Relaxed structures: P63/mmc MoS2(0001) on R-3 MgPdF6(0001)

9 cells of MoS2(0001) on 4 of MgPdF6(0001), with [2-1-10] along [1-210]; the film is strained by +2.0% and +2.0% in the plane and −0.6% along its normal. The learned potential PET-MAD placed the film on the substrate, for up to three pairs of terminations. DFT then relaxed up to 6 Å on each side of the interface, with the rest of the substrate held and the rest of the film rigid, and the same atoms of each slab alone.

The interface (96 F, 16 Mg, 36 Mo, 16 Pd and 72 S atoms), relaxed in r2SCAN+rVV10:
236
Lattice="-9.718 0 0 4.859 -8.416 0 0 0 53.76" pbc="T T F"
F -4.259 -4.332 6.845
F -6.688 -0.124 6.845
F -4.111 -6.977 6.908
F 0.881 -6.87 6.9
F 3.22 -5.705 6.919
F -1.444 -5.635 6.874
F -6.54 -2.769 6.908
F -1.549 -2.662 6.9
F 0.79 -1.497 6.919
F -3.874 -1.427 6.874
F 0.851 -4.22 6.956
F -1.579 -0.012 6.956
Mg -2.387 -6.982 7.832
Mg -4.817 -2.774 7.832
Pd -4.995 -5.688 7.975
Pd 0.128 -5.561 7.979
Pd -7.424 -1.48 7.975
Pd -2.302 -1.353 7.979
F -0.806 -7.052 9.037
F -3.267 -5.647 9.046
F -3.236 -2.844 9.037
F -5.697 -1.438 9.046
F -3.264 -8.402 9.053
F -5.694 -4.194 9.053
F -5.659 -7.003 9.193
F 1.633 -5.569 9.168
F -0.815 -4.3 9.162
F -8.089 -2.795 9.193
F -0.796 -1.361 9.168
F -3.245 -0.092 9.162
Mg 0.036 -8.408 10.3
Mg -2.394 -4.2 10.3
Mg 2.404 -4.216 10.339
Mg -0.026 -0.008 10.339
F -1.609 -8.336 11.437
F 3.25 -8.336 11.437
F -3.986 -7.062 11.437
F 0.873 -7.062 11.437
F -1.694 -5.641 11.437
F 3.165 -5.641 11.437
F -4.039 -4.128 11.437
F 0.82 -4.128 11.437
F -6.415 -2.854 11.437
F -1.556 -2.854 11.437
F -4.123 -1.433 11.437
F 0.736 -1.433 11.437
Pd -2.429 -7.013 12.552
Pd 2.429 -7.013 12.552
Pd -4.859 -2.805 12.552
Pd 0 -2.805 12.552
F -3.165 -8.385 13.668
F 1.694 -8.385 13.668
F -0.874 -6.965 13.668
F 3.986 -6.965 13.668
F -3.25 -5.69 13.668
F 1.609 -5.69 13.668
F -5.595 -4.177 13.668
F -0.736 -4.177 13.668
F -3.303 -2.756 13.668
F 1.556 -2.756 13.668
F -5.679 -1.482 13.668
F -0.82 -1.482 13.668
Mg -4.859 -5.611 14.806
Mg 0 -5.611 14.806
Mg -7.288 -1.403 14.806
Mg -2.429 -1.403 14.806
F -4.123 -7.044 15.944
F 0.736 -7.044 15.944
F -6.468 -5.531 15.944
F -1.609 -5.531 15.944
F -3.986 -4.257 15.944
F 0.874 -4.257 15.944
F -6.553 -2.836 15.944
F -1.694 -2.836 15.944
F -8.898 -1.323 15.944
F -4.039 -1.323 15.944
F -6.415 -0.049 15.944
F -1.556 -0.049 15.944
Pd -2.429 -4.208 17.059
Pd 2.429 -4.208 17.059
Pd -4.859 0 17.059
Pd 0 0 17.059
F 4.059 -7.065 18.142
F -3.296 -8.382 18.166
F 1.552 -8.37 18.186
F -0.826 -7.104 18.209
F -3.167 -5.562 18.193
F 1.682 -5.58 18.172
F -5.731 -4.178 18.177
F -0.875 -4.169 18.185
F -3.261 -2.903 18.218
F 1.638 -2.86 18.151
F -5.595 -1.359 18.196
F -0.749 -1.379 18.161
Mg -2.474 -7.02 19.323
Mg 2.476 -7.002 19.287
Mg -4.914 -2.818 19.334
Mg 0.042 -2.801 19.277
F 3.284 -8.413 20.387
F -4.07 -6.92 20.422
F 0.834 -4.181 20.42
F 0.815 -1.438 20.43
F -1.626 -8.399 20.541
F 0.866 -7.052 20.505
F 3.223 -5.657 20.489
F -1.582 -5.598 20.534
F -1.581 -2.857 20.489
F -6.471 -2.736 20.497
F -4.012 -1.379 20.53
F -4.088 -4.192 20.582
Pd 0.143 -5.517 21.615
Pd -7.409 -1.43 21.627
Pd -2.277 -1.319 21.589
Pd -4.973 -5.681 21.651
Mg -2.452 -4.229 21.709
Mg -4.864 -0.017 21.709
F 4.025 -7.028 22.695
F -0.585 -6.916 22.735
F -3.369 -5.593 22.722
F 1.63 -5.463 22.71
F -0.81 -4.231 22.729
F -8.141 -2.723 22.73
F -3.046 -2.683 22.715
F -5.845 -1.322 22.75
F -0.765 -1.337 22.651
F -8.174 -0.077 22.656
F -3.19 -0.015 22.702
F -5.695 -4.414 22.819
S -4.598 -6.26 25.493
S -1.373 -6.255 25.497
S 1.885 -6.263 25.485
S -2.981 -3.466 25.499
S -6.224 -3.449 25.482
S 0.266 -3.447 25.482
S -7.839 -0.651 25.495
S -4.599 -0.645 25.491
S -1.361 -0.641 25.489
Mo -4.601 -8.128 27.025
Mo -1.365 -8.128 27.025
Mo 1.88 -8.126 27.025
Mo -6.221 -5.321 27.019
Mo -2.986 -5.326 27.035
Mo 0.259 -5.321 27.017
Mo -7.839 -2.517 27.024
Mo -4.605 -2.519 27.02
Mo -1.36 -2.516 27.019
S 1.879 -6.255 28.548
S -6.219 -3.453 28.55
S 0.259 -3.454 28.547
S -4.6 -0.649 28.549
S -4.606 -6.26 28.556
S -1.356 -6.258 28.553
S -2.981 -3.449 28.551
S -7.839 -0.648 28.555
S -1.36 -0.649 28.551
S -4.609 -8.123 31.609
S -1.369 -8.123 31.609
S 1.87 -8.123 31.609
S -6.228 -5.317 31.609
S -2.989 -5.317 31.609
S 0.25 -5.317 31.609
S -7.848 -2.512 31.609
S -4.609 -2.512 31.609
S -1.369 -2.512 31.609
Mo -4.609 -6.253 33.148
Mo -1.37 -6.253 33.148
Mo 1.869 -6.253 33.148
Mo -6.229 -3.447 33.148
Mo -2.99 -3.447 33.148
Mo 0.25 -3.447 33.148
Mo -7.848 -0.642 33.148
Mo -4.609 -0.642 33.148
Mo -1.37 -0.642 33.148
S -4.61 -8.123 34.687
S -1.37 -8.123 34.687
S 1.869 -8.123 34.687
S -6.229 -5.318 34.687
S -2.99 -5.318 34.687
S 0.249 -5.318 34.687
S -7.849 -2.513 34.687
S -4.61 -2.513 34.687
S -1.37 -2.513 34.687
S -4.61 -6.24 37.771
S -1.37 -6.24 37.771
S 1.869 -6.24 37.771
S -6.229 -3.435 37.771
S -2.99 -3.435 37.771
S 0.249 -3.435 37.771
S -7.849 -0.629 37.771
S -4.61 -0.629 37.771
S -1.37 -0.629 37.771
Mo -4.609 -8.11 39.309
Mo -1.369 -8.11 39.309
Mo 1.87 -8.11 39.309
Mo -6.228 -5.304 39.309
Mo -2.989 -5.304 39.309
Mo 0.25 -5.304 39.309
Mo -7.848 -2.499 39.309
Mo -4.609 -2.499 39.309
Mo -1.369 -2.499 39.309
S -4.608 -6.24 40.848
S -1.369 -6.24 40.848
S 1.87 -6.24 40.848
S -6.228 -3.435 40.848
S -2.989 -3.435 40.848
S 0.251 -3.435 40.848
S -7.848 -0.629 40.848
S -4.608 -0.629 40.848
S -1.369 -0.629 40.848
S -4.608 -8.107 43.89
S -1.369 -8.107 43.89
S 1.871 -8.107 43.89
S -6.228 -5.301 43.89
S -2.988 -5.301 43.89
S 0.251 -5.301 43.89
S -7.847 -2.496 43.89
S -4.608 -2.496 43.89
S -1.369 -2.496 43.89
Mo -4.608 -6.238 45.43
Mo -1.369 -6.238 45.43
Mo 1.87 -6.238 45.43
Mo -6.228 -3.433 45.43
Mo -2.989 -3.433 45.43
Mo 0.251 -3.433 45.43
Mo -7.848 -0.628 45.43
Mo -4.608 -0.628 45.43
Mo -1.369 -0.628 45.43
S -4.608 -8.108 46.969
S -1.369 -8.108 46.969
S 1.87 -8.108 46.969
S -6.228 -5.303 46.969
S -2.989 -5.303 46.969
S 0.251 -5.303 46.969
S -7.848 -2.497 46.969
S -4.608 -2.497 46.969
S -1.369 -2.497 46.969

The strained slab of P63/mmc MoS2(0001) alone (36 Mo and 72 S atoms), relaxed in r2SCAN+rVV10:
108
Lattice="-9.718 0 0 4.859 -8.416 0 0 0 34.56" pbc="T T F"
S -4.591 -6.259 6.527
S -1.352 -6.259 6.527
S 1.887 -6.259 6.527
S -6.211 -3.454 6.527
S -2.972 -3.454 6.527
S 0.268 -3.454 6.527
S -7.83 -0.648 6.527
S -4.591 -0.648 6.527
S -1.352 -0.648 6.527
Mo -4.591 -8.129 8.061
Mo -1.352 -8.129 8.061
Mo 1.887 -8.129 8.061
Mo -6.211 -5.324 8.061
Mo -2.972 -5.324 8.061
Mo 0.268 -5.324 8.061
Mo -7.831 -2.518 8.061
Mo -4.591 -2.519 8.061
Mo -1.352 -2.519 8.061
S -4.591 -6.259 9.595
S -1.352 -6.259 9.595
S 1.887 -6.259 9.595
S -6.211 -3.454 9.595
S -2.971 -3.454 9.595
S 0.268 -3.454 9.595
S -7.83 -0.648 9.595
S -4.591 -0.648 9.595
S -1.352 -0.648 9.595
S -4.59 -8.129 12.658
S -1.351 -8.129 12.658
S 1.889 -8.129 12.658
S -6.21 -5.324 12.658
S -2.971 -5.324 12.658
S 0.269 -5.324 12.658
S -7.83 -2.518 12.658
S -4.59 -2.518 12.658
S -1.351 -2.518 12.658
Mo -4.59 -6.259 14.197
Mo -1.351 -6.259 14.197
Mo 1.888 -6.259 14.197
Mo -6.21 -3.454 14.197
Mo -2.971 -3.454 14.197
Mo 0.268 -3.454 14.197
Mo -7.83 -0.648 14.197
Mo -4.59 -0.648 14.197
Mo -1.351 -0.648 14.197
S -4.591 -8.13 15.736
S -1.352 -8.13 15.736
S 1.888 -8.13 15.736
S -6.211 -5.324 15.736
S -2.972 -5.324 15.736
S 0.268 -5.324 15.736
S -7.83 -2.519 15.736
S -4.591 -2.519 15.736
S -1.352 -2.519 15.736
S -4.591 -6.246 18.82
S -1.352 -6.246 18.82
S 1.887 -6.246 18.82
S -6.211 -3.441 18.82
S -2.971 -3.441 18.82
S 0.268 -3.441 18.82
S -7.83 -0.635 18.82
S -4.591 -0.635 18.82
S -1.352 -0.635 18.82
Mo -4.59 -8.116 20.358
Mo -1.351 -8.116 20.358
Mo 1.889 -8.116 20.358
Mo -6.21 -5.311 20.358
Mo -2.97 -5.311 20.358
Mo 0.269 -5.311 20.358
Mo -7.829 -2.505 20.358
Mo -4.59 -2.505 20.358
Mo -1.351 -2.505 20.358
S -4.59 -6.246 21.897
S -1.35 -6.246 21.897
S 1.889 -6.246 21.897
S -6.209 -3.441 21.897
S -2.97 -3.441 21.897
S 0.269 -3.441 21.897
S -7.829 -0.636 21.897
S -4.59 -0.636 21.897
S -1.351 -0.636 21.897
S -4.589 -8.113 24.939
S -1.35 -8.113 24.939
S 1.889 -8.113 24.939
S -6.209 -5.307 24.939
S -2.969 -5.307 24.939
S 0.27 -5.307 24.939
S -7.828 -2.502 24.939
S -4.589 -2.502 24.939
S -1.35 -2.502 24.939
Mo -4.59 -6.244 26.479
Mo -1.35 -6.244 26.479
Mo 1.889 -6.244 26.479
Mo -6.209 -3.439 26.479
Mo -2.97 -3.439 26.479
Mo 0.269 -3.439 26.479
Mo -7.829 -0.634 26.479
Mo -4.59 -0.634 26.479
Mo -1.35 -0.634 26.479
S -4.59 -8.114 28.018
S -1.35 -8.114 28.018
S 1.889 -8.114 28.018
S -6.209 -5.309 28.018
S -2.97 -5.309 28.018
S 0.269 -5.309 28.018
S -7.829 -2.503 28.018
S -4.59 -2.503 28.018
S -1.35 -2.503 28.018
